Relaxed structures: P213 RhSi(100) on P2/c YTaO4(11-1)

4 cells of RhSi(100) on 2 of YTaO4(11-1), with [011] along [101]; the film is strained by +5.0% and +0.6% in the plane and −1.7% along its normal. The learned potential PET-MAD placed the film on the substrate, for up to three pairs of terminations. DFT then relaxed up to 6 Å on each side of the interface, with the rest of the substrate held and the rest of the film rigid, and the same atoms of each slab alone.

The interface (96 O, 40 Rh, 40 Si, 24 Ta and 24 Y atoms), relaxed in r2SCAN+rVV10:
224
Lattice="6.9254 0 0 -0.2769 13.3486 0 0 0 43.2" pbc="T T F"
O 0.917 4.754 6.858
O 4.241 11.428 6.858
O 6.844 0.859 7.159
O 3.243 7.534 7.159
O 4.752 5.138 7.268
O 1.151 11.813 7.268
O 2.736 1.313 7.592
O 6.06 7.988 7.592
Y 4.832 0.474 7.997
O 5.102 2.734 7.977
Ta 6.516 4.101 7.984
Y 1.231 7.148 7.997
O 1.501 9.408 7.977
Ta 2.915 10.776 7.984
Ta 1.298 0.176 8.114
Y 2.997 3.63 8.06
Ta 4.623 6.851 8.114
Y 6.321 10.304 8.06
O 0.909 3.153 8.943
O 4.233 9.827 8.943
O 6.468 5.687 9.035
O 2.866 12.362 9.035
O 2.851 5.718 9.081
O 6.176 12.393 9.081
O 1.205 0.606 10.076
O 4.529 7.28 10.076
O 4.782 0.8 10.255
O 3.305 3.152 10.279
O 1.18 7.474 10.255
O 6.63 9.826 10.279
O 6.009 3.631 10.929
O 2.408 10.305 10.929
Ta 2.84 6.231 10.984
Ta 6.164 12.905 10.984
Y 1.192 2.704 11.12
Y 4.516 9.378 11.12
Y 6.298 5.941 11.256
Y 2.696 12.616 11.256
Ta 4.661 2.43 11.352
O 1.479 5.032 11.417
Ta 1.06 9.104 11.352
O 4.803 11.707 11.417
O 4.21 5.479 12.022
O 0.609 12.154 12.022
O 6.339 1.227 12.085
O 2.738 7.902 12.085
O 2.941 1.342 12.246
O 6.265 8.016 12.246
O 4.538 2.903 13.271
O 0.937 9.578 13.271
O 1.14 3.018 13.432
O 4.465 9.692 13.432
O 6.593 5.44 13.495
O 2.992 12.115 13.495
O 2.41 5.884 14.116
O 5.734 12.558 14.116
Ta 2.839 1.825 14.163
Ta 6.164 8.499 14.163
Y 4.501 4.989 14.286
Y 0.9 11.663 14.286
Y 6.302 1.51 14.387
Y 2.701 8.185 14.387
Ta 1.039 4.674 14.511
Ta 4.363 11.349 14.511
O 1.468 0.616 14.557
O 4.793 7.29 14.557
O 4.21 1.059 15.178
O 2.738 3.481 15.242
O 0.609 7.733 15.178
O 6.062 10.155 15.242
O 6.265 3.596 15.402
O 2.664 10.27 15.402
O 0.937 5.157 16.428
O 4.261 11.832 16.428
O 4.465 5.272 16.589
O 0.864 11.946 16.589
O 6.593 1.02 16.652
O 2.992 7.694 16.652
O 2.41 1.463 17.273
Ta 6.164 4.079 17.319
O 5.734 8.137 17.273
Ta 2.562 10.753 17.319
Y 4.501 0.569 17.443
Y 0.9 7.243 17.443
Y 2.701 3.764 17.544
Y 6.025 10.439 17.544
Ta 1.039 0.254 17.668
O 4.793 2.87 17.714
Ta 4.363 6.928 17.668
O 1.192 9.544 17.714
O 0.609 3.313 18.335
O 3.933 9.987 18.335
O 6.062 5.735 18.398
O 2.461 12.409 18.398
O 2.664 5.85 18.559
O 5.988 12.524 18.559
O 0.937 0.737 19.584
O 4.261 7.411 19.584
O 4.467 0.845 19.736
O 2.991 3.297 19.795
O 0.88 7.537 19.755
O 6.316 9.961 19.813
O 5.744 3.704 20.399
O 2.131 10.39 20.444
Ta 2.565 6.335 20.488
Ta 5.895 12.989 20.47
Y 0.911 2.823 20.585
Y 4.227 9.495 20.597
Y 6.02 5.986 20.725
Y 2.439 12.701 20.699
Ta 4.361 2.518 20.791
Ta 0.754 9.192 20.823
O 1.193 5.13 20.868
O 4.522 11.795 20.856
O 6.051 1.287 21.549
O 3.921 5.581 21.526
O 0.34 12.264 21.521
O 2.463 7.999 21.594
O 2.647 1.437 21.669
O 5.955 8.062 21.686
O 4.266 3.013 22.676
O 0.577 9.69 22.719
O 0.827 3.088 22.875
O 4.27 9.834 22.903
O 6.281 5.455 23.022
O 2.799 12.248 22.974
Ta 2.599 1.894 23.59
O 2.099 5.924 23.605
Ta 5.886 8.486 23.601
Y 6.052 1.525 23.772
Y 4.209 5.031 23.838
Y 0.691 11.748 23.776
O 5.483 12.524 23.805
Y 2.362 8.27 23.861
O 1.209 0.697 24.043
Ta 0.764 4.672 24.01
O 4.452 7.363 24.094
Ta 4.008 11.346 24.069
O 3.999 1.116 24.498
O 0.336 7.68 24.457
O 2.513 3.562 24.599
O 2.36 10.395 24.714
O 5.925 3.583 24.863
O 5.767 10.062 24.863
Si 6.157 3.248 26.541
Rh 1.528 4.266 26.591
Rh 4.703 7.493 26.61
Si 6.108 9.972 26.572
Rh 4.853 0.943 26.666
Rh 1.432 10.926 26.669
Si 2.573 6.468 26.764
Si 2.42 13.214 26.795
Si 6.575 5.864 27.288
Si 6.456 12.575 27.27
Si 3.176 2.552 27.444
Si 3.09 9.187 27.386
Rh 4.241 11.533 27.364
Rh 0.879 1.52 27.454
Rh 4.33 4.809 27.491
Rh 0.766 8.17 27.454
Rh 5.409 2.572 28.847
Si 0.794 3.588 28.847
Si 4.227 6.914 28.834
Rh 5.255 9.269 28.762
Si 0.695 10.251 28.849
Si 4.38 0.228 28.857
Rh 1.846 5.862 28.902
Rh 1.699 12.544 28.9
Si 0.275 0.849 29.687
Si 3.682 4.161 29.705
Rh 6.044 5.199 29.747
Si 0.142 7.516 29.665
Rh 2.504 8.526 29.744
Si 3.547 10.86 29.655
Rh 5.886 11.853 29.737
Rh 2.63 1.834 29.763
Rh 5.083 0.807 31.078
Si 6.101 3.119 31.118
Rh 1.537 4.137 31.1
Si 2.572 6.461 31.133
Rh 4.949 7.509 31.055
Si 5.955 9.791 31.103
Rh 1.399 10.812 31.095
Si 2.431 13.13 31.139
Rh 0.865 1.538 32.027
Si 3.259 2.524 31.964
Rh 4.259 4.876 32.027
Si 6.652 5.861 31.964
Rh 0.727 8.213 32.027
Si 3.12 9.198 31.964
Rh 4.12 11.55 32.027
Si 6.514 12.535 31.964
Rh 5.371 2.512 33.325
Rh 1.839 5.849 33.325
Rh 5.232 9.186 33.325
Rh 1.7 12.523 33.325
Si 4.367 0.229 33.405
Si 0.835 3.566 33.405
Si 4.229 6.904 33.405
Si 0.697 10.241 33.405
Si 0.259 0.782 34.236
Rh 2.675 1.834 34.193
Si 3.652 4.119 34.236
Rh 6.068 5.171 34.193
Si 0.12 7.456 34.236
Rh 2.536 8.508 34.193
Si 3.514 10.793 34.236
Rh 5.93 11.845 34.193
Rh 5.018 0.823 35.621
Rh 1.486 4.16 35.621
Rh 4.879 7.497 35.621
Rh 1.347 10.834 35.621
Si 6.105 3.065 35.769
Si 2.573 6.402 35.769
Si 5.967 9.739 35.769
Si 2.435 13.077 35.769
Rh 0.95 1.391 36.366
Si 3.282 2.555 36.398
Rh 4.344 4.728 36.366
Si 6.676 5.892 36.398
Rh 0.812 8.065 36.366
Si 3.144 9.229 36.398
Rh 4.205 11.402 36.366
Si 6.537 12.566 36.398

The strained slab of P213 RhSi(100) alone (40 Rh and 40 Si atoms), relaxed in r2SCAN+rVV10:
80
Lattice="6.9254 0 0 -0.2769 13.3486 0 0 0 23.04" pbc="T T F"
Rh 4.963 0.897 6.664
Si 6.198 3.163 6.698
Rh 1.431 4.234 6.664
Si 2.666 6.5 6.698
Rh 4.825 7.571 6.664
Si 6.06 9.837 6.698
Rh 1.293 10.908 6.664
Si 2.528 13.175 6.698
Si 3.157 2.531 7.297
Si 6.55 5.869 7.297
Si 3.018 9.206 7.297
Si 6.412 12.543 7.297
Rh 0.914 1.43 7.398
Rh 4.308 4.767 7.398
Rh 0.776 8.104 7.398
Rh 4.169 11.441 7.398
Si 4.359 0.213 8.831
Si 0.827 3.55 8.831
Si 4.221 6.888 8.831
Si 0.689 10.225 8.831
Rh 5.416 2.555 8.855
Rh 1.884 5.892 8.855
Rh 5.278 9.229 8.855
Rh 1.746 12.566 8.855
Si 0.297 0.827 9.654
Rh 2.64 1.864 9.69
Si 3.691 4.164 9.654
Rh 6.034 5.201 9.69
Si 0.159 7.501 9.654
Rh 2.502 8.538 9.691
Si 3.552 10.838 9.654
Rh 5.895 11.875 9.691
Rh 5.076 0.799 11.055
Si 6.116 3.123 11.104
Rh 1.544 4.136 11.055
Si 2.584 6.46 11.104
Rh 4.937 7.474 11.055
Si 5.977 9.797 11.104
Rh 1.405 10.811 11.055
Si 2.445 13.135 11.104
Si 3.275 2.511 11.931
Si 6.669 5.848 11.931
Si 3.137 9.185 11.931
Si 6.53 12.522 11.931
Rh 0.882 1.525 11.994
Rh 4.275 4.862 11.994
Rh 0.744 8.2 11.994
Rh 4.137 11.537 11.994
Rh 5.387 2.498 13.292
Rh 1.855 5.836 13.292
Rh 5.249 9.173 13.292
Rh 1.717 12.51 13.292
Si 4.384 0.216 13.372
Si 0.852 3.553 13.372
Si 4.245 6.891 13.372
Si 0.714 10.228 13.372
Si 0.276 0.769 14.203
Rh 2.691 1.821 14.16
Si 3.669 4.106 14.203
Rh 6.085 5.158 14.16
Si 0.137 7.443 14.203
Rh 2.553 8.495 14.16
Si 3.531 10.78 14.203
Rh 5.946 11.832 14.16
Rh 5.035 0.809 15.588
Rh 1.503 4.146 15.588
Rh 4.896 7.484 15.588
Rh 1.364 10.821 15.588
Si 6.122 3.052 15.737
Si 2.59 6.389 15.737
Si 5.984 9.726 15.737
Si 2.452 13.064 15.737
Rh 0.967 1.377 16.334
Rh 4.361 4.715 16.334
Rh 0.829 8.052 16.334
Rh 4.222 11.389 16.334
Si 3.299 2.542 16.365
Si 6.692 5.879 16.365
Si 3.161 9.216 16.365
Si 6.554 12.553 16.365
